Relaxed structures from a DFT study of Ta on Zr's site in free-standing monolayer 1T-ZrS2

They can include metastable forms and reference structures, such as a clean host or a free molecule. Learned potentials proposed many of the starting structures, and made any amorphous part.

A slab (S72TaZr35, charge -2, net moment 3 μB), relaxed in r2SCAN+rVV10:
108
Lattice="22.0701 0 0 -11.035 19.1132 0 0 0 19" pbc="T T F"
S 1.76 1.019 8.04
S 20.309 1.017 8.039
S 0 4.223 8.042
S -7.381 17.005 8.043
S 7.378 17.004 8.043
S 11.033 17.083 8.04
S 5.49 1.06 8.052
S 9.187 1.063 8.059
S 12.881 1.063 8.059
S 16.578 1.06 8.052
S 3.66 4.229 8.052
S 7.346 4.244 8.059
S 11.035 4.249 8.062
S 14.723 4.244 8.059
S 18.408 4.228 8.052
S -1.836 7.422 8.056
S 1.834 7.423 8.056
S 5.512 7.429 8.059
S 9.195 7.436 8.063
S 12.874 7.436 8.063
S 16.557 7.429 8.059
S -3.68 10.62 8.06
S -0.001 10.615 8.061
S 3.678 10.62 8.061
S 7.359 10.628 8.06
S 11.034 10.632 8.06
S 14.71 10.628 8.06
S -5.527 13.816 8.057
S -1.845 13.808 8.061
S 1.843 13.808 8.061
S 5.525 13.815 8.058
S 9.204 13.831 8.053
S 12.863 13.832 8.053
S -3.692 16.993 8.057
S -0.001 16.992 8.06
S 3.69 16.993 8.057
Ta -0.001 0.002 9.501
Zr 3.612 0.003 9.5
Zr 7.319 0.002 9.5
Zr 11.035 0.002 9.5
Zr 14.75 0.002 9.5
Zr 18.455 0.002 9.499
Zr -1.807 3.13 9.498
Zr 1.806 3.132 9.5
Zr 5.484 3.169 9.493
Zr 9.184 3.178 9.495
Zr 12.885 3.179 9.495
Zr 16.584 3.168 9.495
Zr -3.659 6.339 9.5
Zr -0.001 6.335 9.504
Zr 3.659 6.341 9.5
Zr 7.343 6.368 9.496
Zr 11.035 6.373 9.504
Zr 14.727 6.368 9.496
Zr -1.843 9.543 9.505
Zr 1.84 9.543 9.506
Zr -5.518 9.558 9.501
Zr 5.516 9.558 9.501
Zr 9.193 9.573 9.497
Zr 12.876 9.574 9.497
Zr -3.694 12.75 9.506
Zr -0.001 12.744 9.498
Zr 3.691 12.749 9.506
Zr -7.377 12.777 9.501
Zr 7.374 12.776 9.502
Zr 11.034 12.783 9.495
Zr -5.553 15.949 9.507
Zr -1.853 15.938 9.506
Zr 1.849 15.938 9.506
Zr 5.548 15.948 9.506
Zr -9.231 15.988 9.5
Zr 9.226 15.986 9.5
S 7.343 2.124 10.943
S 11.034 2.125 10.94
S 14.725 2.123 10.944
S -1.83 5.285 10.947
S 1.828 5.286 10.948
S 5.508 5.301 10.944
S 9.19 5.308 10.94
S 12.879 5.308 10.941
S 16.561 5.301 10.944
S -3.676 8.489 10.942
S -0.001 8.484 10.942
S 3.674 8.489 10.942
S 7.355 8.497 10.942
S 11.034 8.502 10.941
S 14.713 8.497 10.942
S -5.524 11.688 10.942
S -1.841 11.681 10.939
S 1.838 11.681 10.94
S 5.521 11.688 10.943
S 9.199 11.695 10.945
S 12.869 11.695 10.945
S -7.376 14.89 10.948
S -3.69 14.874 10.942
S -0.001 14.869 10.939
S 3.688 14.874 10.942
S 7.373 14.889 10.949
S -5.546 18.059 10.948
S -1.848 18.055 10.941
S 1.846 18.055 10.941
S 5.544 18.058 10.948
S -0.001 2.035 10.96
S 3.655 2.113 10.957
S 18.414 2.112 10.957
S 11.034 14.895 10.958
S -9.275 18.1 10.961
S 9.273 18.099 10.96

A slab (S72TaZr35, charge -2, net moment 1 μB), relaxed in r2SCAN+rVV10:
108
Lattice="22.0701 0 0 -11.035 19.1132 0 0 0 19" pbc="T T F"
S 5.49 1.055 8.046
S -0.003 4.223 8.034
S 3.659 4.227 8.046
S -7.379 16.998 8.034
S 7.383 17.004 8.039
S 1.756 1.014 8.053
S 20.322 1.011 8.054
S 9.188 1.061 8.056
S 12.883 1.061 8.056
S 16.58 1.058 8.057
S 7.345 4.24 8.053
S 11.035 4.246 8.059
S 14.725 4.242 8.056
S 18.409 4.228 8.051
S -1.837 7.421 8.057
S 1.835 7.42 8.053
S 5.513 7.426 8.056
S 9.195 7.433 8.059
S 12.874 7.433 8.063
S 16.556 7.425 8.056
S -3.68 10.617 8.053
S 0.001 10.614 8.055
S 3.679 10.618 8.055
S 7.36 10.626 8.056
S 11.036 10.631 8.056
S 14.708 10.625 8.056
S -5.527 13.812 8.057
S -1.843 13.807 8.055
S 1.845 13.807 8.058
S 5.528 13.815 8.056
S 9.206 13.829 8.057
S 12.866 13.828 8.051
S -3.692 16.992 8.053
S 0 16.99 8.054
S 3.693 16.993 8.056
S 11.037 17.093 8.055
Ta 0.001 0.001 9.501
Zr 7.328 0.001 9.497
Zr 11.035 0 9.498
Zr 14.742 -0.002 9.501
Zr 18.439 0.003 9.504
Zr 1.812 3.144 9.495
Zr -1.822 3.155 9.499
Zr 5.484 3.166 9.492
Zr 9.184 3.178 9.493
Zr 12.883 3.177 9.496
Zr 16.579 3.168 9.499
Zr 0.002 6.339 9.5
Zr 3.665 6.346 9.496
Zr -3.668 6.352 9.499
Zr 7.344 6.364 9.493
Zr 11.033 6.37 9.5
Zr 14.721 6.365 9.499
Zr -1.839 9.547 9.499
Zr 1.842 9.545 9.502
Zr -5.518 9.556 9.499
Zr 5.518 9.557 9.498
Zr 9.193 9.568 9.496
Zr 12.873 9.566 9.499
Zr -3.687 12.748 9.499
Zr 0.002 12.743 9.496
Zr 3.691 12.749 9.502
Zr -7.368 12.761 9.499
Zr 7.369 12.767 9.501
Zr 11.033 12.773 9.5
Zr -5.544 15.945 9.5
Zr -1.848 15.936 9.502
Zr 1.851 15.935 9.502
Zr 5.55 15.947 9.505
Zr -9.213 15.957 9.5
Zr 9.222 15.966 9.504
Zr -7.406 19.11 9.495
S -0.001 2.021 10.947
S 7.342 2.12 10.941
S 11.033 2.122 10.942
S 14.725 2.121 10.945
S -1.831 5.285 10.948
S 1.829 5.284 10.941
S 5.507 5.298 10.941
S 9.189 5.305 10.938
S 12.877 5.306 10.942
S 16.562 5.302 10.942
S -3.673 8.488 10.942
S -0.001 8.482 10.942
S 3.674 8.486 10.941
S 7.355 8.494 10.942
S 11.033 8.498 10.942
S 14.715 8.496 10.945
S -5.521 11.688 10.942
S -1.839 11.68 10.934
S 1.839 11.68 10.938
S 5.521 11.686 10.94
S 9.199 11.692 10.945
S 12.872 11.692 10.942
S -7.374 14.884 10.949
S -3.69 14.871 10.942
S 0 14.866 10.938
S 3.689 14.872 10.943
S -9.285 18.102 10.947
S -5.545 18.056 10.941
S -1.848 18.052 10.941
S 1.846 18.051 10.94
S 9.28 18.1 10.944
S 3.653 2.109 10.959
S 18.414 2.115 10.966
S 7.375 14.885 10.953
S 11.038 14.889 10.966
S 5.544 18.058 10.952

A slab (S72TaZr35, charge -2, net moment 3 μB), relaxed in HSE06:
108
Lattice="22.0655 0 0 -11.0328 19.1093 0 0 0 19" pbc="T T F"
S 1.78 1.026 8.018
S 20.292 1.024 8.024
S 0 4.218 8.049
S 7.38 17.001 8.049
S 11.034 17.051 8.016
S 5.492 1.054 8.059
S 9.186 1.057 8.068
S 12.879 1.058 8.069
S 16.575 1.055 8.061
S 3.66 4.227 8.056
S 7.346 4.24 8.06
S 11.033 4.244 8.066
S 14.72 4.241 8.063
S 18.407 4.228 8.061
S -1.831 7.419 8.068
S 1.829 7.418 8.065
S 5.51 7.427 8.063
S 9.193 7.432 8.064
S 12.873 7.432 8.066
S 16.556 7.427 8.068
S -3.677 10.619 8.068
S -0.001 10.612 8.068
S 3.675 10.618 8.063
S 7.356 10.625 8.063
S 11.034 10.627 8.06
S 14.71 10.625 8.068
S -5.524 13.817 8.071
S -1.845 13.805 8.071
S 1.842 13.805 8.069
S 5.523 13.816 8.065
S 9.202 13.825 8.056
S 12.866 13.826 8.058
S -7.378 16.999 8.05
S -3.695 16.985 8.071
S -0.001 16.984 8.068
S 3.693 16.986 8.069
Zr 3.561 -0.001 9.5
Zr 7.298 0 9.5
Zr 11.031 0 9.499
Zr 14.764 -0.001 9.5
Zr 18.503 -0.001 9.498
Zr -1.782 3.087 9.499
Zr 1.783 3.085 9.497
Zr 5.47 3.158 9.477
Zr 9.178 3.173 9.49
Zr 12.886 3.173 9.491
Zr 16.594 3.159 9.481
Zr -3.651 6.325 9.5
Zr 0 6.317 9.517
Zr 3.65 6.323 9.494
Zr 7.337 6.362 9.487
Zr 11.032 6.37 9.496
Zr 14.727 6.363 9.491
Zr -1.841 9.537 9.505
Zr 1.841 9.536 9.503
Zr -5.517 9.557 9.499
Zr 5.516 9.555 9.494
Zr 9.191 9.574 9.487
Zr 12.874 9.574 9.49
Zr -3.696 12.748 9.507
Zr 0 12.74 9.498
Zr 3.695 12.747 9.503
Zr -7.384 12.789 9.5
Zr 7.383 12.787 9.495
Zr 11.033 12.793 9.477
Zr -1.855 15.936 9.508
Zr 1.854 15.936 9.506
Zr -9.252 16.024 9.5
Zr -5.564 15.952 9.522
Zr 5.563 15.95 9.517
Zr 9.254 16.022 9.496
Ta -11.022 19.1 9.5
S 3.655 2.111 10.949
S 7.339 2.125 10.928
S 11.031 2.126 10.929
S 14.725 2.125 10.93
S 18.413 2.109 10.948
S -1.831 5.283 10.938
S 1.833 5.283 10.936
S 5.509 5.295 10.925
S 9.189 5.306 10.924
S 12.875 5.306 10.926
S 16.556 5.295 10.93
S -3.677 8.485 10.93
S 0.001 8.483 10.933
S 3.677 8.484 10.925
S 7.357 8.492 10.925
S 11.032 8.499 10.924
S 14.708 8.493 10.929
S -5.524 11.683 10.93
S -1.84 11.678 10.929
S 1.84 11.677 10.927
S 5.524 11.682 10.925
S 9.202 11.691 10.925
S 12.862 11.691 10.928
S -7.374 14.881 10.942
S -3.687 14.868 10.937
S 0 14.864 10.93
S 3.687 14.867 10.933
S 7.375 14.881 10.937
S 11.032 14.888 10.949
S -5.541 18.055 10.942
S -1.847 18.052 10.931
S 1.846 18.051 10.93
S 5.543 18.054 10.939
S 0.001 2.05 10.975
S -9.252 18.08 10.984
S 9.259 18.083 10.977

A slab (S72TaZr35, charge +1), relaxed in rev-vdW-DF2:
108
Lattice="21.9866 0 0 -10.9933 19.041 0 0 0 19" pbc="T T F"
S 5.473 1.062 8.046
S -0.002 4.205 8.034
S 3.657 4.211 8.046
S -1.839 7.39 8.03
S 1.838 7.39 8.029
S -3.676 10.572 8.029
S 0 10.573 8.015
S 3.676 10.573 8.031
S -5.514 13.754 8.03
S -1.837 13.755 8.014
S 1.838 13.755 8.017
S 5.513 13.755 8.035
S -7.353 16.938 8.035
S -3.675 16.938 8.028
S 0.001 16.938 8.03
S 3.675 16.938 8.034
S 7.352 16.939 8.042
S 1.74 1.004 8.061
S 20.244 1.005 8.066
S 9.156 1.067 8.055
S 12.833 1.067 8.059
S 16.514 1.061 8.054
S 7.325 4.229 8.073
S 10.994 4.235 8.081
S 14.663 4.228 8.078
S 18.33 4.209 8.051
S 5.501 7.396 8.057
S 9.164 7.404 8.082
S 12.823 7.404 8.083
S 16.485 7.394 8.058
S 7.341 10.58 8.06
S 10.993 10.584 8.078
S 14.646 10.579 8.058
S 9.176 13.771 8.055
S 12.809 13.769 8.051
S 10.991 17.031 8.066
Ta 0.001 -0.001 9.499
Zr 3.677 0.001 9.486
Zr 7.335 0 9.494
Zr 10.993 0 9.5
Zr 14.652 0 9.5
Zr 18.31 0.001 9.496
Zr -1.839 3.183 9.491
Zr 1.839 3.183 9.483
Zr 5.499 3.175 9.521
Zr 9.162 3.176 9.526
Zr 12.825 3.176 9.53
Zr 16.488 3.175 9.528
Zr 0 6.35 9.47
Zr 7.331 6.347 9.527
Zr 10.993 6.347 9.541
Zr 14.656 6.347 9.53
Zr -3.667 6.352 9.499
Zr 3.667 6.353 9.497
Zr -5.497 9.521 9.5
Zr -1.831 9.522 9.469
Zr 1.831 9.522 9.469
Zr 5.496 9.521 9.501
Zr 9.162 9.519 9.531
Zr 12.824 9.519 9.53
Zr -7.326 12.689 9.499
Zr -3.663 12.695 9.468
Zr 0 12.694 9.462
Zr 3.662 12.695 9.472
Zr 7.325 12.689 9.503
Zr 10.993 12.692 9.528
Zr -9.156 15.856 9.49
Zr -5.495 15.866 9.47
Zr -1.832 15.866 9.468
Zr 1.831 15.866 9.472
Zr 5.494 15.866 9.476
Zr 9.155 15.857 9.496
S 0.002 2.014 10.919
S 3.636 2.1 10.945
S -1.817 5.267 10.941
S 1.817 5.265 10.938
S -3.652 8.461 10.941
S 0 8.455 10.921
S 3.652 8.46 10.94
S -5.492 11.648 10.94
S -1.831 11.637 10.917
S 1.829 11.637 10.919
S 5.492 11.647 10.944
S -7.34 14.835 10.94
S -3.671 14.813 10.92
S -0.001 14.808 10.918
S 3.669 14.813 10.925
S 7.34 14.834 10.946
S -9.25 18.036 10.92
S -5.524 17.982 10.938
S -1.842 17.974 10.939
S 1.839 17.974 10.942
S 5.523 17.982 10.945
S 9.252 18.036 10.925
S 7.317 2.102 10.962
S 10.992 2.104 10.969
S 14.669 2.103 10.968
S 18.35 2.101 10.953
S 5.479 5.285 10.964
S 9.154 5.285 10.983
S 12.831 5.286 10.985
S 16.507 5.287 10.968
S 7.318 8.468 10.97
S 10.993 8.47 10.986
S 14.669 8.469 10.97
S 9.155 11.653 10.97
S 12.832 11.653 10.968
S 10.995 14.842 10.952

A slab (S72TaZr35, net moment 1 μB), relaxed in rev-vdW-DF2:
108
Lattice="21.9866 0 0 -10.9933 19.041 0 0 0 19" pbc="T T F"
S 16.514 1.054 8.05
S 0 4.207 8.033
S 3.649 4.212 8.049
S 18.336 4.212 8.048
S -1.832 7.393 8.045
S 1.831 7.392 8.045
S -3.668 10.576 8.043
S -0.001 10.574 8.04
S 3.668 10.576 8.042
S -5.507 13.759 8.047
S -1.837 13.753 8.041
S 1.835 13.754 8.04
S 5.507 13.758 8.045
S 9.17 13.774 8.048
S 12.816 13.775 8.049
S -7.35 16.937 8.036
S -3.676 16.931 8.047
S 0 16.93 8.043
S 3.675 16.931 8.045
S 7.349 16.938 8.034
S 1.743 1.006 8.065
S 20.242 1.006 8.063
S 5.472 1.054 8.05
S 9.153 1.06 8.053
S 12.832 1.06 8.052
S 7.319 4.226 8.058
S 10.993 4.231 8.061
S 14.667 4.225 8.057
S 5.494 7.397 8.051
S 9.161 7.405 8.061
S 12.825 7.404 8.06
S 16.492 7.398 8.051
S 7.334 10.584 8.052
S 10.993 10.589 8.056
S 14.652 10.584 8.052
S 10.993 17.027 8.064
Ta 0 0 9.503
Zr 3.658 0 9.501
Zr 7.324 0 9.502
Zr 10.993 0 9.502
Zr 14.662 0 9.501
Zr 18.329 0 9.501
Zr -1.828 3.164 9.498
Zr 1.829 3.167 9.499
Zr 5.485 3.167 9.511
Zr 9.158 3.172 9.51
Zr 12.828 3.172 9.51
Zr 16.501 3.167 9.509
Zr -3.661 6.341 9.501
Zr -0.001 6.333 9.493
Zr 3.661 6.343 9.5
Zr 7.327 6.345 9.509
Zr 10.994 6.347 9.512
Zr 14.661 6.345 9.507
Zr -5.497 9.52 9.501
Zr -1.833 9.517 9.494
Zr 1.831 9.517 9.491
Zr 5.496 9.52 9.501
Zr 9.162 9.523 9.509
Zr 12.825 9.524 9.508
Zr -7.332 12.699 9.501
Zr -3.668 12.695 9.495
Zr -0.001 12.693 9.49
Zr 3.666 12.696 9.492
Zr 7.33 12.697 9.5
Zr 10.993 12.707 9.509
Zr -9.166 15.875 9.501
Zr -5.508 15.874 9.495
Zr -1.836 15.868 9.493
Zr 1.834 15.868 9.493
Zr 5.507 15.874 9.492
Zr 9.164 15.873 9.498
S 0 2.014 10.938
S 0 8.451 10.945
S 3.658 8.457 10.949
S -1.832 11.636 10.942
S 1.832 11.635 10.941
S 5.498 11.644 10.949
S -3.674 14.815 10.946
S 0 14.809 10.941
S 3.674 14.815 10.944
S -9.249 18.034 10.939
S 9.249 18.033 10.937
S 3.642 2.104 10.967
S 7.318 2.11 10.957
S 10.993 2.111 10.96
S 14.669 2.109 10.957
S 18.344 2.104 10.966
S -1.823 5.265 10.951
S 1.823 5.265 10.951
S 5.485 5.283 10.956
S 9.157 5.287 10.962
S 12.83 5.287 10.962
S 16.5 5.283 10.956
S -3.659 8.457 10.95
S 7.325 8.465 10.959
S 10.993 8.467 10.962
S 14.661 8.464 10.959
S -5.5 11.643 10.951
S 9.161 11.649 10.956
S 12.825 11.648 10.956
S -7.345 14.829 10.954
S 7.345 14.83 10.951
S 10.992 14.834 10.966
S -5.522 17.987 10.954
S -1.84 17.981 10.951
S 1.84 17.981 10.95
S 5.521 17.987 10.953

A slab (S72TaZr35, charge -1, net moment 2 μB), relaxed in rev-vdW-DF2:
108
Lattice="21.9866 0 0 -10.9933 19.041 0 0 0 19" pbc="T T F"
S 5.471 1.056 8.05
S 9.152 1.058 8.047
S 12.832 1.06 8.048
S 16.516 1.054 8.04
S 0.002 4.208 8.031
S 3.648 4.212 8.042
S 18.339 4.212 8.039
S -1.832 7.394 8.039
S 1.832 7.395 8.042
S 5.495 7.398 8.047
S 16.491 7.399 8.048
S -3.669 10.578 8.043
S -0.002 10.576 8.038
S 3.668 10.577 8.041
S 7.334 10.585 8.048
S 14.653 10.586 8.047
S -5.508 13.761 8.044
S -1.839 13.756 8.043
S 1.834 13.756 8.039
S 5.506 13.758 8.044
S 9.169 13.776 8.044
S -7.353 16.939 8.035
S -3.677 16.931 8.044
S -0.001 16.929 8.044
S 3.675 16.93 8.04
S 7.351 16.935 8.032
S 1.745 1.006 8.052
S 20.239 1.009 8.057
S 7.317 4.228 8.053
S 10.992 4.232 8.052
S 14.667 4.226 8.05
S 9.161 7.406 8.057
S 12.825 7.406 8.053
S 10.991 10.591 8.054
S 12.814 13.775 8.05
S 10.994 17.026 8.051
Ta 0.001 -0.002 9.502
Zr 3.641 0.002 9.501
Zr 7.316 -0.002 9.503
Zr 10.993 0 9.501
Zr 14.671 0.002 9.498
Zr 18.345 -0.002 9.498
Zr -1.819 3.157 9.497
Zr 1.827 3.163 9.499
Zr 5.484 3.163 9.508
Zr 9.158 3.169 9.504
Zr 12.834 3.17 9.502
Zr 16.51 3.162 9.503
Zr -0.002 6.332 9.491
Zr 3.66 6.339 9.499
Zr 7.326 6.343 9.507
Zr 10.996 6.346 9.508
Zr 14.665 6.342 9.502
Zr 18.326 6.336 9.498
Zr -5.497 9.521 9.5
Zr -1.835 9.516 9.496
Zr 1.83 9.517 9.492
Zr 5.497 9.521 9.5
Zr 9.163 9.524 9.507
Zr 12.828 9.526 9.504
Zr -7.333 12.707 9.503
Zr -3.672 12.7 9.498
Zr -0.002 12.696 9.492
Zr 3.667 12.698 9.493
Zr 7.333 12.702 9.5
Zr 10.995 12.709 9.509
Zr -5.518 15.88 9.501
Zr -1.841 15.872 9.499
Zr 1.834 15.873 9.497
Zr 5.509 15.878 9.494
Zr 9.167 15.879 9.5
Zr 12.81 15.886 9.501
S 0 2.013 10.948
S -1.821 5.266 10.95
S 0.002 8.451 10.946
S -1.832 11.635 10.948
S 1.833 11.636 10.942
S 0.001 14.81 10.948
S 3.676 14.813 10.948
S -9.244 18.031 10.944
S 9.249 18.034 10.949
S 3.643 2.106 10.969
S 7.319 2.111 10.961
S 10.995 2.113 10.957
S 14.67 2.11 10.958
S 18.347 2.102 10.965
S 1.824 5.265 10.955
S 5.488 5.284 10.956
S 9.159 5.286 10.961
S 12.832 5.286 10.958
S 16.501 5.281 10.958
S -3.659 8.456 10.954
S 3.659 8.457 10.952
S 7.325 8.465 10.958
S 10.995 8.466 10.962
S 14.662 8.464 10.957
S -5.498 11.643 10.953
S 5.499 11.644 10.952
S 9.162 11.647 10.957
S 12.825 11.647 10.961
S -7.347 14.83 10.962
S -3.673 14.815 10.951
S 7.346 14.829 10.957
S 10.992 14.833 10.969
S -5.523 17.988 10.961
S -1.838 17.982 10.953
S 1.841 17.983 10.954
S 5.523 17.986 10.951

A slab (S72TaZr35, charge -2, net moment 3 μB), relaxed in rev-vdW-DF2:
108
Lattice="21.9866 0 0 -10.9933 19.041 0 0 0 19" pbc="T T F"
S 1.749 1.01 8.041
S 20.238 1.009 8.041
S 5.471 1.053 8.038
S 9.154 1.056 8.043
S 12.833 1.057 8.043
S 16.516 1.053 8.038
S 0.001 4.206 8.031
S 3.647 4.212 8.039
S 7.318 4.225 8.045
S 10.994 4.231 8.045
S 14.67 4.225 8.045
S 18.339 4.211 8.038
S -1.829 7.395 8.042
S 1.83 7.395 8.042
S 5.492 7.399 8.043
S 9.161 7.406 8.045
S 12.827 7.405 8.045
S 16.495 7.399 8.043
S -3.665 10.578 8.048
S 0 10.573 8.048
S 3.665 10.578 8.049
S 7.332 10.585 8.044
S 10.994 10.592 8.046
S 14.655 10.585 8.044
S -5.504 13.759 8.043
S -1.837 13.754 8.048
S 1.836 13.754 8.048
S 5.504 13.759 8.044
S 9.17 13.777 8.04
S 12.817 13.777 8.04
S -7.351 16.938 8.033
S -3.675 16.927 8.043
S 0 16.926 8.048
S 3.674 16.927 8.043
S 7.35 16.937 8.032
S 10.992 17.022 8.042
Ta 0 0 9.502
Zr 3.63 0.002 9.5
Zr 7.309 0 9.5
Zr 10.994 0 9.5
Zr 14.678 0 9.5
Zr 18.355 0 9.5
Zr -1.815 3.144 9.499
Zr 1.816 3.145 9.501
Zr 5.476 3.161 9.499
Zr 9.154 3.168 9.495
Zr 12.834 3.168 9.496
Zr 16.512 3.161 9.501
Zr -3.653 6.328 9.5
Zr 0 6.322 9.499
Zr 3.655 6.33 9.501
Zr 7.321 6.343 9.496
Zr 10.994 6.347 9.502
Zr 14.667 6.343 9.496
Zr -5.496 9.519 9.501
Zr -1.834 9.511 9.506
Zr 1.833 9.511 9.506
Zr 5.497 9.52 9.502
Zr 9.161 9.53 9.498
Zr 12.827 9.53 9.497
Zr -7.339 12.712 9.502
Zr -3.673 12.698 9.506
Zr 0 12.693 9.501
Zr 3.673 12.697 9.506
Zr 7.339 12.711 9.502
Zr 10.994 12.719 9.501
Zr -9.18 15.898 9.5
Zr -5.519 15.88 9.501
Zr -1.84 15.873 9.506
Zr 1.839 15.873 9.506
Zr 5.517 15.879 9.501
Zr 9.176 15.896 9.5
S 0 2.02 10.959
S 3.643 2.104 10.969
S 7.319 2.113 10.958
S 10.994 2.115 10.953
S 14.668 2.113 10.959
S 18.344 2.103 10.969
S -1.823 5.264 10.961
S 1.823 5.264 10.962
S 5.49 5.281 10.958
S 9.157 5.286 10.954
S 12.83 5.286 10.955
S 16.498 5.281 10.959
S 0 8.448 10.956
S -3.661 8.455 10.958
S 3.662 8.455 10.959
S 7.328 8.463 10.955
S 10.994 8.467 10.956
S 14.659 8.462 10.955
S -5.502 11.642 10.959
S -1.833 11.635 10.957
S 1.832 11.635 10.958
S 5.501 11.642 10.959
S 9.164 11.646 10.96
S 12.823 11.646 10.96
S -7.347 14.83 10.962
S -3.676 14.816 10.957
S 0 14.81 10.957
S 3.676 14.816 10.957
S 7.346 14.83 10.963
S 10.993 14.835 10.969
S -9.244 18.032 10.96
S -5.523 17.989 10.962
S -1.84 17.985 10.958
S 1.84 17.985 10.958
S 5.523 17.988 10.962
S 9.244 18.032 10.959
